Relaxed structures: Fe(110) on La2SiO5(−101) (X1 oxyorthosilicate structure)

The metal film is strained to fit the substrate, and the learned potential PET-MAD placed it. DFT then relaxed the substrate's upper half and the film's two nearest planes, with the rest of the film rigid.

The strained film alone (48 Fe atoms), relaxed in r2SCAN+rVV10:
48
Lattice="0 7.4629 0 -9.7047 0 0 0 0 30.037" pbc="T T F"
Fe -9.082 1.547 19.221
Fe -4.233 1.536 19.215
Fe -6.657 1.556 19.209
Fe -1.803 1.557 19.218
Fe -7.407 4.07 19.219
Fe -4.981 4.064 19.223
Fe -2.553 4.078 19.207
Fe -0.125 4.07 19.201
Fe -8.252 6.541 19.203
Fe -5.822 6.545 19.197
Fe -3.4 6.527 19.192
Fe -0.972 6.539 19.205
Fe -7.439 0.315 21.128
Fe -5.013 0.31 21.131
Fe -2.588 0.31 21.125
Fe -0.161 0.312 21.133
Fe -8.237 2.806 21.12
Fe -5.811 2.803 21.122
Fe -3.382 2.805 21.116
Fe -0.957 2.809 21.118
Fe -9.043 5.295 21.128
Fe -6.615 5.298 21.129
Fe -4.189 5.298 21.131
Fe -1.764 5.296 21.129
Fe -9.04 1.556 23.104
Fe -6.614 1.556 23.104
Fe -4.187 1.556 23.104
Fe -1.761 1.556 23.104
Fe -7.422 4.044 23.104
Fe -4.996 4.044 23.104
Fe -2.57 4.044 23.104
Fe -0.144 4.044 23.104
Fe -8.231 6.532 23.104
Fe -5.805 6.532 23.104
Fe -3.379 6.532 23.104
Fe -0.952 6.532 23.104
Fe -7.422 0.313 25.123
Fe -4.996 0.313 25.123
Fe -2.57 0.313 25.123
Fe -0.144 0.313 25.123
Fe -8.231 2.8 25.123
Fe -5.805 2.8 25.123
Fe -3.379 2.8 25.123
Fe -0.952 2.8 25.123
Fe -9.04 5.288 25.123
Fe -6.614 5.288 25.123
Fe -4.187 5.288 25.123
Fe -1.761 5.288 25.123

The substrate's slab alone (16 La, 40 O and 8 Si atoms), relaxed in r2SCAN+rVV10:
64
Lattice="0 7.4629 0 -9.7047 0 0 0 0 30.037" pbc="T T F"
O -1.15 0.617 5.5
O -4.599 3.894 5.761
O -7.136 2.738 5.928
O -2.465 5.598 6.047
O -7.154 6.543 6.165
La -8.573 0.905 6.425
La -2.511 2.685 6.361
Si -1.699 6.926 6.542
Si -5.698 3.066 6.633
La -4.842 6.151 6.825
La -8.412 4.7 6.858
O -0.263 2.878 7.126
O -4.922 1.775 7.206
O -0.341 6.518 7.402
O -2.771 0.322 7.454
O -6.142 4.211 7.765
O -2.663 3.203 8.635
O -8.469 0.986 8.927
O -6.057 7.144 8.937
O -3.936 5.603 9.116
O -8.627 4.664 9.195
La -3.975 1.091 9.443
La -0.358 2.798 9.576
Si -3.194 4.317 9.734
Si -7.126 0.577 9.789
La -0.274 6.537 9.946
La -6.351 4.889 10.086
O -1.666 0.945 10.34
O -6.379 1.868 10.385
O -4.241 3.455 10.637
O -1.83 4.703 10.556
O -7.688 6.955 10.896
O -4.089 0.476 11.825
O -7.572 3.997 12.092
O -0.278 2.757 12.171
O -5.435 5.586 12.337
O -0.44 6.51 12.378
La -5.459 2.565 12.633
La -1.827 0.919 12.777
Si -4.678 6.872 12.933
Si -8.62 3.138 12.997
La -1.748 4.66 13.149
La -7.837 6.366 13.277
O -3.185 2.792 13.524
O -7.882 1.849 13.611
O -5.749 0.316 13.773
O -3.345 6.458 13.808
O -9.149 4.252 14.097
O -5.667 3.244 14.95
O -1.767 0.939 15.321
O -9.047 7.122 15.27
O -6.887 5.681 15.511
O -1.838 4.575 15.602
La -6.971 1.304 15.895
La -3.399 2.756 15.861
Si -6.112 4.388 16.082
Si -0.411 0.525 16.181
La -3.242 6.553 16.301
La -9.305 4.769 16.373
O -4.661 0.915 16.554
O -9.342 1.847 16.677
O -4.676 4.715 16.79
O -7.208 3.557 16.953
O -0.965 6.842 17.226

The strained film alone (48 Fe atoms), relaxed in r2SCAN+rVV10:
48
Lattice="0 7.4629 0 -9.7047 0 0 0 0 30.037" pbc="T T F"
Fe -9.018 1.728 19.629
Fe -6.591 1.728 19.629
Fe -4.165 1.728 19.629
Fe -1.739 1.728 19.629
Fe -7.4 4.216 19.629
Fe -4.974 4.216 19.629
Fe -2.548 4.216 19.629
Fe -0.122 4.216 19.629
Fe -8.209 6.704 19.629
Fe -5.783 6.704 19.629
Fe -3.357 6.704 19.629
Fe -0.93 6.704 19.629
Fe -7.399 0.488 21.558
Fe -4.973 0.488 21.558
Fe -2.547 0.488 21.558
Fe -0.12 0.488 21.558
Fe -8.208 2.975 21.558
Fe -5.782 2.975 21.558
Fe -3.355 2.975 21.558
Fe -0.929 2.975 21.558
Fe -9.016 5.463 21.558
Fe -6.59 5.463 21.558
Fe -4.164 5.463 21.558
Fe -1.738 5.463 21.558
Fe -8.983 1.714 23.552
Fe -6.557 1.714 23.552
Fe -4.131 1.714 23.552
Fe -1.705 1.714 23.552
Fe -7.366 4.202 23.552
Fe -4.94 4.202 23.552
Fe -2.513 4.202 23.552
Fe -0.087 4.202 23.552
Fe -8.175 6.689 23.552
Fe -5.748 6.689 23.552
Fe -3.322 6.689 23.552
Fe -0.896 6.689 23.552
Fe -7.366 0.47 25.57
Fe -4.94 0.47 25.57
Fe -2.513 0.47 25.57
Fe -0.087 0.47 25.57
Fe -8.175 2.958 25.57
Fe -5.748 2.958 25.57
Fe -3.322 2.958 25.57
Fe -0.896 2.958 25.57
Fe -8.983 5.445 25.57
Fe -6.557 5.445 25.57
Fe -4.131 5.445 25.57
Fe -1.705 5.445 25.57
